Relaxed structures from a DFT study of Sn on Si's site at the C core of the basal 90° Shockley partial in SiC (P63mc)

They can include metastable forms and reference structures, such as a clean host or a free molecule. Learned potentials proposed many of the starting structures, and made any amorphous part.

The defect in the dipole's cell (C448Si447Sn), relaxed in r2SCAN:
896
Lattice="19.5527 -20.1928 -1.5565 17.7566 20.1928 1.5522 0 0 12.3107" pbc="T T T"
C 8.893 -5.508 -0.069
C 17.577 -17.965 -0.011
Si 19.367 -17.341 -0.005
C 19.453 -15.448 -0.007
Si 15.938 -14.796 -0.009
Si 21.241 -14.821 -0.007
C 15.97 -12.906 -0.01
C 21.283 -12.918 -0.01
Si 14.205 -12.277 -0.011
Si 19.511 -12.287 -0.01
Si 24.849 -12.3 -0.017
C 14.205 -10.405 -0.014
C 19.521 -10.395 -0.011
C 24.864 -10.391 -0.013
Si 12.43 -9.794 -0.015
Si 17.743 -9.767 -0.011
Si 23.083 -9.751 -0.011
Si 28.433 -9.754 -0.014
C 12.414 -7.921 -0.022
C 17.723 -7.875 -0.012
C 23.076 -7.841 -0.01
C 28.443 -7.826 -0.008
Si 8.885 -7.358 -0.037
Si 14.175 -7.291 -0.016
Si 19.491 -7.241 -0.011
Si 24.858 -7.194 -0.008
Si 30.235 -7.202 -0.016
C 14.139 -5.418 -0.015
C 19.44 -5.351 -0.01
C 24.831 -5.283 -0.003
C 30.261 -5.286 -0.02
Si 10.654 -4.899 -0.027
Si 5.408 -4.816 -0.022
Si 15.882 -4.755 -0.011
Si 21.204 -4.706 -0.01
Si 32.082 -4.688 -0.01
Si 26.62 -4.615 0.032
C 10.679 -3.071 -0.023
C 5.487 -2.93 -0.02
C 15.79 -2.864 -0.006
C 21.091 -2.811 -0.013
C 32.163 -2.783 -0.014
Si 14.008 -2.268 -0.005
Si 3.789 -2.238 0.013
Si 19.272 -2.199 -0.009
Si 24.644 -2.114 0.011
Si 30.375 -2.107 -0.027
C 13.826 -0.377 0.006
C 19.063 -0.314 -0.007
C 36.009 -0.303 -0.002
Si 12.043 0.206 0.047
C 26.565 -2.682 0.092
C 4.054 -0.343 0.077
Si 5.929 0.247 0.13
Si 27.17 0.538 0.371
Sn 9.356 0.232 1.123
C 8.081 -3.014 1.34
Si 8.034 -4.871 1.449
Si 25.08 0.535 1.403
C 8.917 2.301 1.442
C 20.227 -17.979 1.538
Si 22.034 -17.359 1.543
C 22.116 -15.463 1.534
C 16.805 -15.433 1.529
Si 18.583 -14.808 1.53
Si 23.915 -14.844 1.527
C 13.325 -12.884 1.528
C 18.623 -12.912 1.529
C 23.952 -12.932 1.525
Si 16.856 -12.282 1.528
Si 22.177 -12.291 1.528
C 11.549 -10.413 1.525
C 16.861 -10.4 1.526
C 22.19 -10.391 1.528
C 27.539 -10.399 1.525
Si 9.773 -9.81 1.522
Si 15.085 -9.78 1.526
Si 20.408 -9.761 1.528
Si 25.759 -9.748 1.527
C 9.766 -7.946 1.509
C 15.066 -7.898 1.524
C 20.392 -7.861 1.529
C 25.762 -7.827 1.53
Si 11.532 -7.331 1.524
Si 16.827 -7.26 1.527
Si 22.168 -7.223 1.529
Si 27.55 -7.183 1.535
C 6.26 -5.454 1.515
C 11.515 -5.471 1.526
C 16.778 -5.375 1.529
C 22.121 -5.329 1.53
C 27.558 -5.264 1.547
Si 13.255 -4.804 1.525
Si 18.531 -4.728 1.529
Si 23.894 -4.674 1.533
Si 29.386 -4.653 1.534
C 2.888 -2.87 1.544
C 13.196 -2.923 1.535
C 18.42 -2.835 1.531
C 23.778 -2.78 1.535
C 29.455 -2.757 1.534
Si 6.366 -2.366 1.526
Si 11.431 -2.346 1.52
Si 16.62 -2.221 1.537
Si 21.942 -2.174 1.531
Si 33.117 -2.173 1.529
C 21.696 -0.292 1.528
C 33.359 -0.28 1.503
Si 19.898 0.328 1.537
Si 35.159 0.337 1.527
Si 29.926 0.395 1.526
C 14.381 2.173 1.545
C 19.725 2.22 1.539
Si 10.749 2.806 1.522
Si 16.153 2.819 1.542
Si 21.469 2.865 1.538
Si 31.857 2.894 1.546
C 5.244 4.706 1.54
C 10.695 4.695 1.532
C 16.066 4.711 1.54
C 21.395 4.749 1.544
C 31.92 4.779 1.545
Si 7.048 5.33 1.513
Si 12.474 5.331 1.539
Si 17.837 5.354 1.541
Si 28.425 5.457 1.548
C 7.074 7.247 1.529
C 12.447 7.238 1.54
C 17.797 7.25 1.542
C 23.118 7.282 1.546
C 28.425 7.32 1.542
Si 10.655 7.863 1.538
Si 16.012 7.87 1.542
Si 21.341 7.886 1.544
Si 26.65 7.913 1.547
C 10.658 9.779 1.543
C 16.006 9.765 1.544
C 21.328 9.764 1.543
C 26.644 9.774 1.537
Si 14.229 10.404 1.544
Si 19.557 10.395 1.544
Si 24.867 10.381 1.539
C 24.867 12.248 1.534
C 14.252 12.31 1.548
C 19.571 12.286 1.545
Si 16.041 12.93 1.548
Si 21.347 12.897 1.542
C 21.388 14.779 1.544
Si 27.662 -2.091 1.608
C 11.313 -0.488 1.575
C 1.341 -0.316 1.555
C 16.405 -0.335 1.553
Si 3.147 0.305 1.575
Si 14.586 0.278 1.576
C 3.347 2.197 1.557
C 30.082 2.288 1.559
C 24.91 2.387 1.55
Si 5.173 2.804 1.552
Si 26.662 2.991 1.602
C 26.664 4.846 1.573
Si 23.146 5.403 1.55
C 16.096 14.824 1.551
Si 17.892 15.45 1.552
C 18.003 17.346 1.559
Si 16.255 17.995 1.555
C 28.156 -0.238 1.738
C 6.696 -0.537 1.793
C 8.176 -0.584 2.6
Si 8.793 -2.375 2.917
Si 8.883 -7.342 3.042
C 8.877 -5.48 3.016
Si 10.619 -4.837 3.045
C 10.573 -2.942 3.048
Si 24.685 -2.118 3.044
C 24.412 -0.236 3
C 30.819 -0.248 3.016
Si 22.557 0.36 3.047
Si 7.912 2.772 3.001
C 7.939 4.68 3.043
C 17.572 -17.964 3.069
Si 19.363 -17.34 3.074
C 19.45 -15.447 3.071
Si 15.948 -14.783 3.069
Si 21.238 -14.82 3.07
C 15.976 -12.898 3.068
C 21.281 -12.918 3.067
Si 14.208 -12.279 3.068
Si 19.51 -12.287 3.068
Si 24.851 -12.302 3.062
C 14.207 -10.407 3.066
C 19.52 -10.395 3.067
C 24.865 -10.392 3.066
Si 12.433 -9.799 3.063
Si 17.742 -9.768 3.067
Si 23.083 -9.752 3.067
Si 28.433 -9.754 3.066
C 12.421 -7.931 3.057
C 17.722 -7.876 3.066
C 23.077 -7.842 3.068
C 28.443 -7.826 3.075
Si 14.177 -7.29 3.062
Si 19.49 -7.242 3.067
Si 24.859 -7.196 3.069
Si 30.236 -7.202 3.077
C 14.14 -5.416 3.063
C 19.438 -5.353 3.069
C 24.833 -5.286 3.069
C 30.263 -5.286 3.085
Si 5.409 -4.821 3.067
Si 15.88 -4.751 3.068
Si 21.202 -4.707 3.069
Si 32.088 -4.695 3.076
Si 26.623 -4.618 3.076
C 5.495 -2.945 3.078
C 15.782 -2.858 3.075
C 21.085 -2.815 3.069
C 32.183 -2.801 3.081
C 26.573 -2.686 3.079
Si 13.993 -2.255 3.081
Si 3.782 -2.248 3.086
Si 19.269 -2.2 3.072
Si 30.413 -2.11 3.071
C 13.73 -0.37 3.141
C 3.952 -0.347 3.124
C 19.052 -0.316 3.07
C 35.998 -0.302 3.078
Si 0.499 0.322 3.098
Si 17.254 0.309 3.082
Si 32.562 0.361 3.054
C 6.054 2.141 3.08
C 11.652 2.116 3.078
C 17.071 2.203 3.078
C 22.354 2.247 3.079
C 32.709 2.255 3.079
C 27.526 2.377 3.148
Si 13.451 2.78 3.084
Si 18.825 2.843 3.076
Si 24.071 2.929 3.1
Si 34.483 2.871 3.079
Si 29.276 2.998 3.094
C 13.375 4.682 3.079
C 18.74 4.73 3.079
C 24.03 4.801 3.1
C 29.299 4.85 3.083
Si 9.754 5.297 3.07
Si 15.156 5.335 3.081
Si 20.5 5.373 3.081
Si 25.782 5.444 3.107
Si 31.069 5.435 3.083
C 9.756 7.221 3.077
C 15.121 7.239 3.082
C 20.462 7.261 3.082
C 25.769 7.31 3.09
Si 7.975 7.875 3.073
Si 13.334 7.865 3.083
Si 18.682 7.877 3.081
Si 23.993 7.902 3.085
Si 29.31 7.916 3.082
C 13.332 9.771 3.084
C 18.671 9.764 3.082
C 23.983 9.768 3.079
Si 11.553 10.424 3.083
Si 16.898 10.399 3.083
Si 22.211 10.39 3.081
C 11.569 12.347 3.086
C 16.919 12.297 3.086
C 22.218 12.271 3.08
Si 18.699 12.918 3.085
Si 23.992 12.869 3.073
Si 13.367 12.953 3.086
C 18.753 14.808 3.089
C 13.412 14.853 3.087
Si 20.539 15.427 3.086
Si 15.222 15.468 3.089
C 15.328 17.366 3.091
Si 18.91 17.98 3.098
Si 5.737 0.245 3.173
Si 11.854 0.209 3.174
Si 27.876 0.565 3.444
Si 8.298 0.217 4.333
C 8.051 -3.023 4.504
Si 29.969 0.54 4.474
C 8.777 2.089 4.51
C 20.225 -17.977 4.613
Si 22.03 -17.356 4.619
C 22.114 -15.461 4.609
C 16.803 -15.435 4.608
Si 18.581 -14.809 4.61
Si 23.913 -14.843 4.603
C 13.322 -12.891 4.607
C 18.622 -12.913 4.608
C 23.95 -12.932 4.601
Si 16.856 -12.282 4.608
Si 22.176 -12.291 4.605
C 11.55 -10.413 4.602
C 16.86 -10.399 4.606
C 22.19 -10.391 4.606
C 27.539 -10.402 4.602
Si 9.773 -9.811 4.597
Si 15.085 -9.778 4.604
Si 20.409 -9.76 4.606
Si 25.76 -9.748 4.605
C 9.766 -7.947 4.581
C 15.065 -7.895 4.603
C 20.395 -7.859 4.606
C 25.762 -7.825 4.608
Si 11.53 -7.327 4.586
Si 16.826 -7.259 4.605
Si 22.171 -7.221 4.607
Si 27.545 -7.174 4.614
C 6.255 -5.469 4.598
C 11.51 -5.463 4.578
C 16.777 -5.374 4.607
C 22.128 -5.324 4.607
C 27.536 -5.24 4.626
Si 8.019 -4.878 4.559
Si 13.251 -4.803 4.598
Si 18.53 -4.727 4.608
Si 23.905 -4.667 4.606
Si 29.34 -4.602 4.61
C 2.887 -2.866 4.625
C 13.185 -2.922 4.606
C 18.418 -2.835 4.611
C 23.813 -2.764 4.598
C 29.338 -2.629 4.606
Si 11.415 -2.369 4.617
Si 6.371 -2.302 4.617
Si 16.619 -2.219 4.614
Si 21.954 -2.172 4.601
Si 33.128 -2.174 4.611
C 1.348 -0.316 4.648
C 16.419 -0.333 4.622
C 21.697 -0.293 4.577
C 33.359 -0.282 4.609
Si 14.611 0.284 4.638
Si 19.897 0.328 4.598
Si 35.157 0.337 4.621
Si 25.12 0.388 4.599
C 3.358 2.192 4.644
C 14.398 2.179 4.619
C 19.721 2.22 4.614
C 24.958 2.285 4.632
C 30.14 2.39 4.622
Si 10.675 2.682 4.597
Si 5.19 2.791 4.639
Si 16.162 2.824 4.617
Si 21.463 2.865 4.615
Si 31.89 2.936 4.619
C 10.65 4.621 4.609
C 5.249 4.697 4.623
C 16.072 4.714 4.618
C 21.393 4.751 4.62
C 26.662 4.833 4.649
C 31.94 4.808 4.62
Si 7.054 5.317 4.599
Si 12.45 5.296 4.615
Si 17.84 5.356 4.618
Si 23.14 5.416 4.626
Si 28.425 5.446 4.632
C 7.075 7.239 4.611
C 12.434 7.218 4.617
C 17.799 7.251 4.62
C 23.114 7.29 4.623
C 28.425 7.314 4.623
Si 10.652 7.861 4.617
Si 16.013 7.87 4.62
Si 21.339 7.89 4.621
Si 26.651 7.912 4.626
C 10.658 9.778 4.62
C 16.007 9.766 4.621
C 21.327 9.766 4.619
C 26.643 9.772 4.615
Si 14.23 10.407 4.622
Si 19.556 10.396 4.621
Si 24.868 10.383 4.616
C 14.251 12.313 4.624
C 19.571 12.286 4.623
C 24.867 12.253 4.611
Si 16.041 12.931 4.625
Si 21.346 12.897 4.621
C 16.095 14.825 4.627
C 21.388 14.777 4.623
Si 17.891 15.451 4.628
C 18.002 17.35 4.635
Si 16.252 17.995 4.633
Si 27.381 -2.063 4.674
C 6.556 -0.402 4.721
Si 3.162 0.3 4.679
Si 26.668 2.973 4.676
C 11.026 -0.537 4.82
C 26.895 -0.232 4.799
C 9.478 -0.555 5.511
Si 8.973 -2.392 5.968
C 17.576 -17.965 6.145
C 19.452 -15.448 6.149
Si 15.938 -14.796 6.146
Si 21.239 -14.821 6.149
C 15.97 -12.906 6.145
C 21.281 -12.918 6.145
Si 14.205 -12.277 6.144
Si 19.51 -12.287 6.145
Si 24.851 -12.304 6.138
C 14.205 -10.405 6.142
C 19.521 -10.395 6.144
C 24.865 -10.393 6.143
Si 12.43 -9.794 6.14
Si 17.743 -9.766 6.144
Si 23.083 -9.752 6.144
Si 28.434 -9.754 6.141
C 12.414 -7.92 6.133
C 17.723 -7.875 6.143
C 23.077 -7.842 6.146
C 28.443 -7.826 6.147
Si 8.884 -7.359 6.119
Si 14.173 -7.286 6.14
Si 19.492 -7.241 6.145
Si 24.859 -7.194 6.147
Si 30.236 -7.202 6.14
C 8.891 -5.511 6.092
C 14.133 -5.409 6.141
C 19.44 -5.351 6.145
C 30.261 -5.286 6.136
Si 10.646 -4.891 6.131
Si 5.405 -4.817 6.135
Si 15.878 -4.751 6.145
Si 21.205 -4.705 6.145
Si 32.082 -4.688 6.146
C 10.654 -3.059 6.139
C 5.481 -2.932 6.14
C 21.091 -2.81 6.142
C 32.163 -2.783 6.141
Si 19.273 -2.198 6.147
Si 30.375 -2.106 6.128
C 19.064 -0.313 6.149
C 24.235 -0.26 6.102
C 30.641 -0.215 6.081
Si 22.492 0.351 6.127
Si 32.495 0.371 6.127
C 11.686 2.119 6.137
C 22.346 2.246 6.15
Si 7.943 2.731 6.1
Si 13.464 2.793 6.149
C 7.951 4.654 6.131
Si 9.756 5.286 6.146
Si 19.366 -17.341 6.151
C 24.831 -5.283 6.152
Si 26.62 -4.615 6.187
C 15.778 -2.86 6.151
C 26.565 -2.682 6.247
Si 13.992 -2.258 6.151
Si 3.783 -2.239 6.171
Si 24.644 -2.114 6.167
C 13.789 -0.369 6.175
C 4.033 -0.344 6.239
C 36.006 -0.303 6.155
Si 11.992 0.225 6.213
Si 0.492 0.323 6.175
Si 17.252 0.31 6.161
C 6.087 2.146 6.194
C 17.07 2.203 6.159
C 32.697 2.256 6.157
C 27.514 2.354 6.227
Si 18.826 2.841 6.156
Si 24.065 2.934 6.154
Si 29.267 2.946 6.176
Si 34.479 2.868 6.161
C 13.38 4.688 6.154
C 18.741 4.729 6.158
C 24.027 4.802 6.158
C 29.292 4.819 6.169
Si 15.159 5.338 6.155
Si 20.5 5.372 6.159
Si 25.782 5.442 6.18
Si 31.062 5.424 6.161
C 9.757 7.215 6.153
C 15.123 7.24 6.157
C 20.462 7.261 6.16
C 25.768 7.308 6.166
Si 7.976 7.872 6.15
Si 13.333 7.861 6.156
Si 18.682 7.877 6.159
Si 23.993 7.902 6.162
Si 29.31 7.918 6.159
C 13.333 9.766 6.159
C 18.671 9.764 6.16
C 23.983 9.768 6.156
Si 11.556 10.418 6.16
Si 16.898 10.399 6.161
Si 22.21 10.388 6.158
C 11.575 12.335 6.164
C 16.918 12.298 6.163
C 22.216 12.267 6.158
Si 18.699 12.918 6.163
Si 23.99 12.861 6.153
Si 13.37 12.95 6.165
C 13.418 14.849 6.169
C 18.752 14.808 6.166
Si 20.538 15.429 6.165
Si 15.225 15.467 6.168
C 15.334 17.365 6.172
Si 18.909 17.98 6.179
Si 5.901 0.247 6.298
Si 27.17 0.537 6.527
Si 9.408 0.205 7.344
C 8.069 -3.029 7.514
Si 8.03 -4.88 7.61
Si 25.08 0.535 7.558
C 8.966 2.1 7.571
C 20.227 -17.979 7.694
Si 22.033 -17.359 7.698
C 22.115 -15.462 7.689
C 16.804 -15.433 7.685
Si 18.582 -14.807 7.686
Si 23.914 -14.844 7.681
C 13.326 -12.885 7.683
C 18.622 -12.912 7.684
C 23.95 -12.933 7.679
Si 16.856 -12.282 7.683
Si 22.176 -12.291 7.683
C 11.55 -10.414 7.68
C 16.86 -10.4 7.681
C 22.19 -10.391 7.683
C 27.54 -10.4 7.678
Si 9.773 -9.812 7.677
Si 15.085 -9.779 7.68
Si 20.408 -9.761 7.683
Si 25.76 -9.748 7.681
C 9.767 -7.949 7.663
C 15.066 -7.897 7.677
C 20.393 -7.861 7.684
C 25.763 -7.827 7.685
Si 11.531 -7.33 7.677
Si 16.827 -7.259 7.681
Si 22.168 -7.223 7.684
Si 27.55 -7.183 7.691
C 6.256 -5.459 7.671
C 11.512 -5.468 7.679
C 16.777 -5.374 7.682
C 22.121 -5.329 7.685
C 27.558 -5.264 7.703
Si 13.245 -4.792 7.679
Si 18.531 -4.727 7.683
Si 23.894 -4.674 7.688
Si 29.386 -4.653 7.689
C 2.884 -2.872 7.702
C 13.172 -2.901 7.69
C 18.42 -2.834 7.685
C 23.779 -2.78 7.69
C 29.455 -2.757 7.69
Si 6.367 -2.362 7.679
Si 11.399 -2.316 7.674
Si 16.618 -2.219 7.689
Si 21.943 -2.174 7.686
Si 33.116 -2.173 7.685
C 11.158 -0.425 7.737
C 1.337 -0.316 7.715
C 16.402 -0.332 7.705
C 21.698 -0.292 7.683
C 33.358 -0.28 7.659
Si 3.141 0.304 7.735
Si 14.582 0.282 7.726
Si 19.9 0.328 7.692
Si 35.158 0.337 7.684
Si 29.926 0.395 7.681
C 3.346 2.197 7.715
C 14.383 2.177 7.7
C 19.726 2.22 7.694
C 30.082 2.288 7.715
C 24.91 2.387 7.706
Si 5.175 2.802 7.708
Si 10.752 2.757 7.669
Si 16.155 2.821 7.697
Si 21.469 2.865 7.693
Si 31.857 2.893 7.701
C 5.244 4.703 7.697
C 10.686 4.662 7.686
C 16.067 4.712 7.696
C 21.396 4.749 7.699
C 26.664 4.846 7.729
C 31.92 4.779 7.7
Si 7.052 5.316 7.667
Si 12.468 5.317 7.694
Si 17.837 5.355 7.696
Si 23.146 5.403 7.705
Si 28.425 5.457 7.704
C 7.075 7.238 7.684
C 12.442 7.228 7.696
C 17.797 7.25 7.697
C 23.118 7.282 7.702
C 28.425 7.32 7.697
Si 10.654 7.858 7.694
Si 16.012 7.87 7.698
Si 21.341 7.886 7.699
Si 26.65 7.913 7.702
C 10.658 9.776 7.698
C 16.006 9.765 7.699
C 21.328 9.764 7.697
C 26.644 9.774 7.692
Si 14.229 10.403 7.7
Si 19.557 10.395 7.699
Si 24.867 10.38 7.695
C 24.866 12.247 7.69
C 14.252 12.31 7.703
C 19.571 12.286 7.701
Si 16.04 12.93 7.703
Si 21.346 12.897 7.698
C 16.095 14.824 7.706
C 21.387 14.778 7.7
Si 17.891 15.449 7.707
C 18.002 17.346 7.714
Si 16.254 17.995 7.711
Si 27.662 -2.091 7.763
Si 26.662 2.991 7.757
C 6.724 -0.523 7.908
C 28.156 -0.238 7.893
C 8.248 -0.521 8.588
Si 8.806 -2.357 9.056
Si 7.937 2.727 9.132
C 17.572 -17.964 9.225
Si 19.363 -17.34 9.229
C 19.45 -15.447 9.226
Si 15.948 -14.783 9.225
Si 21.238 -14.819 9.226
C 15.976 -12.898 9.224
C 21.281 -12.918 9.222
Si 14.208 -12.28 9.223
Si 19.51 -12.287 9.223
Si 24.851 -12.301 9.214
C 14.207 -10.408 9.22
C 19.52 -10.395 9.223
C 24.865 -10.391 9.22
Si 12.433 -9.799 9.217
Si 17.742 -9.768 9.221
Si 23.083 -9.752 9.222
Si 28.433 -9.753 9.22
C 12.421 -7.932 9.21
C 17.722 -7.876 9.22
C 23.077 -7.842 9.223
C 28.443 -7.825 9.23
Si 8.884 -7.348 9.196
Si 14.177 -7.29 9.214
Si 19.491 -7.242 9.222
Si 24.859 -7.196 9.224
Si 30.236 -7.202 9.232
C 8.881 -5.491 9.168
C 14.14 -5.414 9.211
C 19.438 -5.353 9.223
C 24.833 -5.286 9.224
C 30.263 -5.286 9.241
Si 5.407 -4.822 9.22
Si 10.619 -4.838 9.198
Si 15.88 -4.751 9.22
Si 21.202 -4.707 9.223
Si 32.088 -4.696 9.231
Si 26.623 -4.618 9.231
C 5.492 -2.942 9.229
C 10.576 -2.943 9.204
C 15.782 -2.857 9.225
C 21.085 -2.816 9.223
C 32.183 -2.801 9.236
C 26.573 -2.686 9.234
Si 13.994 -2.254 9.23
Si 3.782 -2.249 9.24
Si 19.27 -2.2 9.225
Si 24.685 -2.118 9.199
Si 30.413 -2.11 9.227
C 19.054 -0.316 9.222
C 35.997 -0.301 9.235
C 24.413 -0.236 9.155
C 30.819 -0.248 9.172
Si 17.257 0.31 9.232
Si 22.557 0.36 9.202
Si 32.562 0.361 9.21
C 6.064 2.132 9.23
C 11.664 2.115 9.238
C 17.071 2.203 9.233
C 22.354 2.247 9.235
C 32.708 2.255 9.234
Si 13.454 2.781 9.241
Si 18.826 2.843 9.231
Si 34.483 2.871 9.235
Si 29.276 2.998 9.249
C 7.949 4.651 9.184
C 13.376 4.681 9.234
C 18.74 4.73 9.234
C 29.299 4.85 9.238
Si 9.756 5.283 9.22
Si 15.156 5.335 9.236
Si 20.5 5.373 9.236
Si 31.069 5.435 9.238
C 9.756 7.213 9.231
C 15.121 7.239 9.236
C 20.462 7.261 9.237
C 25.769 7.31 9.245
Si 7.977 7.873 9.224
Si 13.333 7.862 9.237
Si 18.682 7.877 9.236
Si 23.993 7.902 9.24
Si 29.31 7.916 9.237
C 13.332 9.769 9.239
C 18.671 9.764 9.237
C 23.983 9.767 9.234
Si 11.554 10.423 9.237
Si 16.898 10.399 9.238
Si 22.211 10.389 9.236
C 11.569 12.346 9.241
C 16.918 12.297 9.241
C 22.216 12.268 9.236
Si 18.699 12.917 9.24
Si 23.99 12.865 9.229
Si 13.367 12.953 9.24
C 18.752 14.807 9.244
C 13.412 14.853 9.242
Si 20.537 15.426 9.242
Si 15.222 15.468 9.245
C 15.327 17.366 9.247
C 13.722 -0.37 9.279
C 3.969 -0.35 9.276
Si 5.762 0.237 9.31
Si 11.852 0.21 9.32
Si 0.498 0.322 9.255
C 27.526 2.377 9.304
Si 24.071 2.929 9.255
C 24.03 4.801 9.255
Si 25.782 5.444 9.262
Si 18.907 17.979 9.255
Si 27.876 0.565 9.599
Si 8.34 0.212 10.385
C 8.045 -3.039 10.629
Si 29.969 0.54 10.629
C 9.767 -7.95 10.737
Si 11.531 -7.33 10.74
C 11.515 -5.466 10.729
Si 8.016 -4.889 10.701
C 21.697 -0.293 10.733
C 8.788 2.088 10.67
Si 7.053 5.32 10.738
C 20.227 -17.977 10.767
Si 22.032 -17.356 10.771
C 22.116 -15.461 10.763
C 16.803 -15.435 10.764
Si 18.582 -14.809 10.766
Si 23.915 -14.842 10.755
C 13.322 -12.891 10.762
C 18.622 -12.913 10.763
C 23.952 -12.931 10.754
Si 16.856 -12.282 10.763
Si 22.176 -12.291 10.76
C 11.55 -10.414 10.757
C 16.861 -10.399 10.761
C 22.19 -10.391 10.761
C 27.538 -10.401 10.756
Si 9.774 -9.812 10.752
Si 15.085 -9.778 10.758
Si 20.409 -9.76 10.761
Si 25.759 -9.747 10.759
C 15.065 -7.896 10.755
C 20.394 -7.859 10.761
C 25.761 -7.825 10.764
Si 16.827 -7.259 10.759
Si 22.171 -7.22 10.762
Si 27.545 -7.174 10.769
C 6.252 -5.473 10.751
C 16.777 -5.375 10.759
C 22.128 -5.324 10.762
C 27.536 -5.24 10.781
Si 13.259 -4.811 10.752
Si 18.531 -4.728 10.762
Si 23.905 -4.666 10.762
Si 29.34 -4.602 10.766
C 2.888 -2.866 10.78
C 13.208 -2.936 10.757
C 18.42 -2.836 10.764
C 23.812 -2.764 10.753
C 29.338 -2.629 10.762
Si 11.449 -2.386 10.762
Si 6.378 -2.309 10.765
Si 16.622 -2.221 10.765
Si 21.954 -2.172 10.756
Si 33.127 -2.174 10.767
Si 27.381 -2.063 10.829
C 1.356 -0.316 10.802
C 16.424 -0.334 10.769
C 33.359 -0.282 10.765
Si 3.175 0.3 10.83
Si 14.619 0.282 10.779
Si 19.896 0.327 10.753
Si 35.156 0.338 10.777
Si 25.12 0.387 10.754
C 3.362 2.192 10.795
C 14.397 2.177 10.775
C 19.72 2.219 10.769
C 24.958 2.285 10.787
C 30.14 2.39 10.778
Si 10.682 2.683 10.752
Si 5.194 2.788 10.787
Si 16.162 2.823 10.773
Si 21.462 2.865 10.771
Si 31.89 2.936 10.775
Si 26.668 2.972 10.831
C 10.652 4.622 10.767
C 5.25 4.695 10.773
C 16.071 4.713 10.773
C 21.392 4.75 10.775
C 26.662 4.833 10.804
C 31.939 4.808 10.776
Si 12.451 5.297 10.771
Si 17.84 5.356 10.774
Si 23.14 5.416 10.782
Si 28.425 5.446 10.787
C 7.075 7.24 10.756
C 12.434 7.218 10.773
C 17.799 7.251 10.775
C 23.114 7.289 10.779
C 28.425 7.314 10.778
Si 10.652 7.862 10.769
Si 16.013 7.87 10.775
Si 21.338 7.889 10.776
Si 26.651 7.912 10.781
C 10.658 9.779 10.774
C 16.007 9.765 10.776
C 21.326 9.765 10.775
C 26.644 9.771 10.77
Si 14.23 10.407 10.776
Si 19.556 10.395 10.776
Si 24.868 10.381 10.771
C 14.251 12.313 10.779
C 19.57 12.285 10.778
C 24.867 12.25 10.766
Si 16.04 12.931 10.78
Si 21.345 12.896 10.776
C 16.095 14.825 10.783
C 21.387 14.777 10.778
Si 17.891 15.451 10.784
C 18.001 17.349 10.792
Si 16.251 17.995 10.789
C 11.085 -0.556 10.94
C 6.612 -0.409 10.853
C 26.894 -0.232 10.955
C 9.555 -0.658 11.424
Si 9 -2.423 12.066
C 30.641 -0.215 12.236
Si 7.924 2.786 12.239
C 24.235 -0.26 12.258
Si 0.495 0.324 12.327
Si 17.25 0.308 12.316
Si 22.491 0.351 12.283
Si 32.495 0.371 12.282
C 11.674 2.111 12.303
C 6.09 2.151 12.344
C 17.069 2.202 12.314
C 22.345 2.246 12.305
C 32.697 2.256 12.313
Si 13.461 2.791 12.307
Si 18.825 2.84 12.311
Si 24.065 2.934 12.309
Si 29.267 2.946 12.332
Si 34.479 2.868 12.317
C 7.942 4.69 12.271
C 13.379 4.687 12.31
C 18.74 4.728 12.313
C 24.027 4.802 12.314
C 29.292 4.819 12.325
Si 9.756 5.301 12.297
Si 15.159 5.337 12.31
Si 20.5 5.372 12.315
Si 25.782 5.441 12.336
Si 31.062 5.424 12.316
C 9.758 7.224 12.307
C 15.123 7.24 12.312
C 20.462 7.261 12.315
C 25.768 7.308 12.322
Si 7.975 7.875 12.302
Si 13.335 7.864 12.31
Si 18.682 7.877 12.315
Si 23.993 7.901 12.318
Si 29.31 7.917 12.314
C 13.334 9.769 12.313
C 18.671 9.764 12.315
C 23.983 9.768 12.312
Si 11.556 10.419 12.314
Si 16.898 10.399 12.316
Si 22.21 10.387 12.314
C 11.575 12.336 12.319
C 16.918 12.298 12.318
C 22.215 12.265 12.313
Si 18.699 12.918 12.318
Si 23.989 12.858 12.307
Si 13.37 12.95 12.32
C 13.418 14.849 12.324
C 18.753 14.809 12.321
Si 20.538 15.429 12.32
Si 15.225 15.466 12.324
C 15.334 17.364 12.328
Si 18.911 17.98 12.334
C 27.514 2.354 12.383
